Relaxed structures: Im-3m Fe(110) on Fm-3m MgO(100)

6 cells of Fe(110) on 4 of MgO(100), with [1-10] along [001]; the film is strained by +3.6% and −2.3% in the plane and −0.8% along its normal. The learned potential PET-MAD placed the film on the substrate, for up to three pairs of terminations. DFT then relaxed up to 6 Å on each side of the interface, with the rest of the substrate held and the rest of the film rigid, and the same atoms of each slab alone.

The interface (Fe36Mg36O36), relaxed in r2SCAN+rVV10:
108
Lattice="2.9591 2.9591 0 -5.9181 5.9181 0 0 0 43.2" pbc="T T F"
O 1.477 1.479 6.772
Mg -0.003 2.959 6.788
Mg 2.956 2.959 6.788
O -1.482 4.438 6.772
O 1.477 4.438 6.772
Mg -2.962 5.918 6.788
Mg -0.003 5.918 6.788
O -1.482 7.397 6.772
Mg 1.477 1.479 8.877
O -0.003 2.958 8.895
O 2.956 2.958 8.895
Mg -1.482 4.439 8.877
Mg 1.477 4.439 8.877
O -2.962 5.918 8.895
O -0.003 5.918 8.895
Mg -1.482 7.397 8.877
O 1.478 1.479 10.989
Mg -0.002 2.959 10.971
Mg 2.957 2.959 10.971
O -1.481 4.438 10.989
O 1.478 4.438 10.989
Mg -2.961 5.918 10.971
Mg -0.002 5.918 10.971
O -1.481 7.397 10.989
O 0 0 13.071
Mg -1.48 1.48 13.071
Mg 1.48 1.48 13.071
O -2.959 2.959 13.071
O 0 2.959 13.071
Mg -4.439 4.439 13.071
Mg -1.479 4.439 13.071
O -2.959 5.918 13.071
Mg 0 0 15.164
O -1.48 1.48 15.164
O 1.48 1.48 15.164
Mg -2.959 2.959 15.164
Mg 0 2.959 15.164
O -4.439 4.439 15.164
O -1.479 4.439 15.164
Mg -2.959 5.918 15.164
O 0 0 17.256
Mg -1.48 1.48 17.256
Mg 1.48 1.48 17.256
O -2.959 2.959 17.256
O 0 2.959 17.256
Mg -4.439 4.439 17.256
Mg -1.479 4.439 17.256
O -2.959 5.918 17.256
Mg 0 0 19.36
O -1.478 1.481 19.358
O 1.479 1.479 19.358
Mg -2.959 2.959 19.36
Mg 0.001 2.96 19.36
O -1.48 4.439 19.358
Mg -2.96 5.917 19.36
O -1.481 7.396 19.358
O 0 0 21.463
Mg -1.475 1.484 21.462
Mg 1.479 1.479 21.462
O -2.959 2.959 21.463
O 0.004 2.963 21.463
Mg -1.48 4.439 21.462
O -2.963 5.914 21.463
Mg -1.484 7.394 21.462
Mg 0 0 23.57
O -1.467 1.492 23.567
O 1.479 1.479 23.574
Mg -2.959 2.959 23.57
Mg 0.011 2.97 23.578
O -1.48 4.439 23.574
Mg -2.97 5.907 23.578
O -1.493 7.385 23.568
Fe -0.84 2.13 26.187
Fe 1.656 2.687 26.168
Fe -2.679 4.269 26.166
Fe -0.284 4.624 26.169
Fe -4.617 6.21 26.167
Fe -2.122 6.766 26.183
Fe 0.24 1.231 28.174
Fe -1.74 3.21 28.174
Fe 0.721 3.69 28.188
Fe -3.683 5.205 28.186
Fe -1.224 5.685 28.173
Fe -3.203 7.664 28.173
Fe -0.747 2.223 30.207
Fe 1.723 2.717 30.212
Fe -2.711 4.202 30.212
Fe -0.253 4.693 30.212
Fe -4.685 6.177 30.212
Fe -2.216 6.672 30.207
Fe 0.245 1.242 32.245
Fe -1.728 3.215 32.245
Fe 0.738 3.708 32.245
Fe -3.701 5.187 32.245
Fe -1.235 5.68 32.245
Fe -3.208 7.653 32.245
Fe -0.742 2.228 34.248
Fe 1.724 2.721 34.248
Fe -2.714 4.201 34.248
Fe -0.249 4.694 34.248
Fe -4.687 6.174 34.248
Fe -2.221 6.667 34.248
Fe 0.245 1.242 36.252
Fe -1.728 3.215 36.252
Fe 0.738 3.708 36.252
Fe -3.701 5.187 36.252
Fe -1.235 5.68 36.252
Fe -3.208 7.653 36.252

The strained slab of Im-3m Fe(110) alone (Fe36), relaxed in r2SCAN+rVV10:
36
Lattice="2.9591 2.9591 0 -5.9181 5.9181 0 0 0 23.04" pbc="T T F"
Fe -0.741 2.228 6.501
Fe 1.725 2.721 6.501
Fe -2.714 4.2 6.501
Fe -0.248 4.694 6.501
Fe -4.687 6.173 6.501
Fe -2.221 6.666 6.501
Fe 0.245 1.242 8.49
Fe -1.728 3.214 8.49
Fe 0.738 3.707 8.49
Fe -3.7 5.187 8.49
Fe -1.234 5.68 8.49
Fe -3.207 7.653 8.49
Fe -0.741 2.228 10.509
Fe 1.725 2.721 10.509
Fe -2.714 4.201 10.509
Fe -0.248 4.694 10.509
Fe -4.687 6.173 10.509
Fe -2.221 6.667 10.509
Fe 0.245 1.242 12.522
Fe -1.727 3.214 12.522
Fe 0.738 3.708 12.522
Fe -3.7 5.187 12.522
Fe -1.234 5.68 12.522
Fe -3.207 7.653 12.522
Fe -0.741 2.228 14.525
Fe 1.725 2.721 14.525
Fe -2.714 4.201 14.525
Fe -0.248 4.694 14.525
Fe -4.687 6.173 14.525
Fe -2.221 6.667 14.525
Fe 0.245 1.242 16.529
Fe -1.727 3.214 16.529
Fe 0.738 3.708 16.529
Fe -3.7 5.187 16.529
Fe -1.234 5.68 16.529
Fe -3.207 7.653 16.529
